Relaxed structures: Im-3m Li(111) on P63/mmc Ru(0001)

4 cells of Li(111) on 13 of Ru(0001), with [01-1] along [7-5-20]; the film is strained by −0.9% and −0.9% in the plane and +0.6% along its normal. The learned potential PET-MAD placed the film on the substrate, for up to three pairs of terminations. DFT then relaxed up to 6 Å on each side of the interface, with the rest of the substrate held and the rest of the film rigid, and the same atoms of each slab alone.

The interface (Li48Ru78), relaxed in r2SCAN+rVV10:
126
Lattice="-2.6992 9.3502 0 -6.7479 -7.0126 0 0 0 36" pbc="T T F"
Ru -6.747 -5.455 6.557
Ru -5.397 -3.118 6.557
Ru -6.747 -0.78 6.557
Ru -4.048 -0.78 6.557
Ru -1.349 -0.78 6.557
Ru -8.097 1.557 6.557
Ru -5.397 1.557 6.557
Ru -2.698 1.557 6.557
Ru -6.747 3.895 6.557
Ru -4.048 3.895 6.557
Ru -1.349 3.895 6.557
Ru -5.397 6.232 6.557
Ru -2.698 6.232 6.557
Ru -6.748 -3.896 8.609
Ru -4.049 -3.896 8.609
Ru -8.097 -1.558 8.609
Ru -5.398 -1.558 8.609
Ru -2.699 -1.558 8.609
Ru -6.748 0.78 8.609
Ru -4.049 0.78 8.609
Ru -1.349 0.78 8.609
Ru -8.097 3.117 8.609
Ru -5.398 3.117 8.609
Ru -2.699 3.117 8.609
Ru -4.049 5.455 8.609
Ru -2.699 7.792 8.609
Ru -6.749 -5.455 10.761
Ru -5.399 -3.118 10.761
Ru -6.749 -0.78 10.761
Ru -4.049 -0.78 10.761
Ru -1.35 -0.78 10.761
Ru -8.098 1.557 10.761
Ru -5.399 1.557 10.761
Ru -2.7 1.557 10.761
Ru -6.749 3.895 10.761
Ru -4.049 3.895 10.761
Ru -1.35 3.895 10.761
Ru -5.399 6.232 10.761
Ru -2.7 6.232 10.761
Ru -6.746 -3.889 12.912
Ru -4.048 -3.886 12.917
Ru -2.699 -1.551 12.917
Ru -8.101 -1.546 12.917
Ru -5.4 -1.547 12.913
Ru -6.746 0.789 12.912
Ru -4.049 0.786 12.913
Ru -1.35 0.789 12.911
Ru -8.101 3.126 12.913
Ru -5.397 3.127 12.916
Ru -2.703 3.126 12.918
Ru -4.048 5.462 12.915
Ru -2.699 7.799 12.917
Ru -6.746 -5.457 15.027
Ru -5.4 -3.113 15.019
Ru -6.745 -0.775 15.024
Ru -4.054 -0.781 15.026
Ru -1.343 -0.779 15.021
Ru -5.391 1.549 15.028
Ru -2.698 1.548 15.02
Ru -8.087 1.556 15.018
Ru -6.75 3.897 15.023
Ru -4.048 3.906 15.046
Ru -1.348 3.889 15.019
Ru -5.385 6.224 15.041
Ru -2.71 6.222 15.044
Ru -6.741 -3.871 17.093
Ru -4.065 -3.869 17.079
Ru -8.067 -1.602 17.082
Ru -5.39 -1.562 17.109
Ru -2.665 -1.522 17.08
Ru -6.752 0.775 17.109
Ru -4.044 0.785 17.107
Ru -1.363 0.766 17.092
Ru -8.077 3.104 17.095
Ru -5.443 3.123 17.082
Ru -2.708 3.077 17.082
Ru -2.664 7.791 17.082
Ru -4.04 5.45 17.156
Li -6.772 -5.414 19.155
Li -3.6 -2.292 19.212
Li -8.35 -0.419 19.206
Li -4.319 2.771 19.226
Li -1.025 -1.046 19.331
Li -1.826 3.82 19.333
Li -6.671 4.348 19.337
Li -5.41 0.023 19.361
Li -6.097 -2.685 19.591
Li -2.717 0.831 19.593
Li -7.461 1.938 19.591
Li -4.098 5.513 19.994
Li -3.321 -1.613 21.735
Li -7.998 -0.951 21.749
Li -5.055 2.769 21.748
Li -6.786 -5.417 21.753
Li -2.247 3.428 22.225
Li -6.811 4.971 22.232
Li -3.237 8.128 22.233
Li -5.468 0.066 22.404
Li -6.172 -2.709 23.315
Li -2.701 0.815 23.302
Li -7.492 2.064 23.321
Li -4.101 5.505 23.275
Li -6.806 -5.409 24.555
Li -3.432 -1.903 24.555
Li -8.155 -0.734 24.555
Li -4.781 2.772 24.555
Li -5.455 0.052 25.433
Li -2.081 3.558 25.433
Li -6.805 4.727 25.433
Li -3.431 8.233 25.433
Li -6.131 -2.673 26.567
Li -2.758 0.833 26.567
Li -7.481 2.002 26.567
Li -4.107 5.508 26.567
Li -6.806 -5.404 27.59
Li -3.432 -1.897 27.59
Li -8.155 -0.729 27.59
Li -4.781 2.778 27.59
Li -5.459 0.057 28.257
Li -2.085 3.563 28.257
Li -6.809 4.732 28.257
Li -3.435 8.238 28.257
Li -6.133 -2.668 29.622
Li -2.759 0.838 29.622
Li -7.482 2.007 29.622
Li -4.108 5.513 29.622

The strained slab of Im-3m Li(111) alone (Li48), relaxed in r2SCAN+rVV10:
48
Lattice="-2.6992 9.3502 0 -6.7479 -7.0126 0 0 0 25.6" pbc="T T F"
Li -6.808 -5.396 7.091
Li -3.434 -1.89 7.091
Li -8.158 -0.721 7.091
Li -4.784 2.785 7.091
Li -5.46 0.054 8.353
Li -2.086 3.56 8.353
Li -6.81 4.729 8.353
Li -3.436 8.235 8.353
Li -6.134 -2.67 9.068
Li -2.76 0.836 9.068
Li -7.484 2.005 9.068
Li -4.11 5.511 9.068
Li -6.809 -5.393 10.186
Li -3.435 -1.887 10.186
Li -8.158 -0.718 10.186
Li -4.784 2.788 10.186
Li -5.461 0.057 11.271
Li -2.087 3.563 11.271
Li -6.81 4.732 11.271
Li -3.436 8.239 11.271
Li -6.136 -2.669 12.202
Li -2.762 0.837 12.202
Li -7.485 2.006 12.202
Li -4.111 5.512 12.202
Li -6.811 -5.395 13.317
Li -3.437 -1.889 13.317
Li -8.161 -0.72 13.317
Li -4.787 2.786 13.317
Li -5.46 0.065 14.195
Li -2.086 3.572 14.195
Li -6.81 4.74 14.195
Li -3.436 8.247 14.195
Li -6.137 -2.659 15.329
Li -2.763 0.847 15.329
Li -7.486 2.016 15.329
Li -4.112 5.522 15.329
Li -6.811 -5.39 16.352
Li -3.437 -1.884 16.352
Li -8.161 -0.715 16.352
Li -4.787 2.791 16.352
Li -5.465 0.071 17.02
Li -2.091 3.577 17.02
Li -6.814 4.745 17.02
Li -3.44 8.252 17.02
Li -6.138 -2.655 18.384
Li -2.764 0.852 18.384
Li -7.488 2.02 18.384
Li -4.114 5.527 18.384
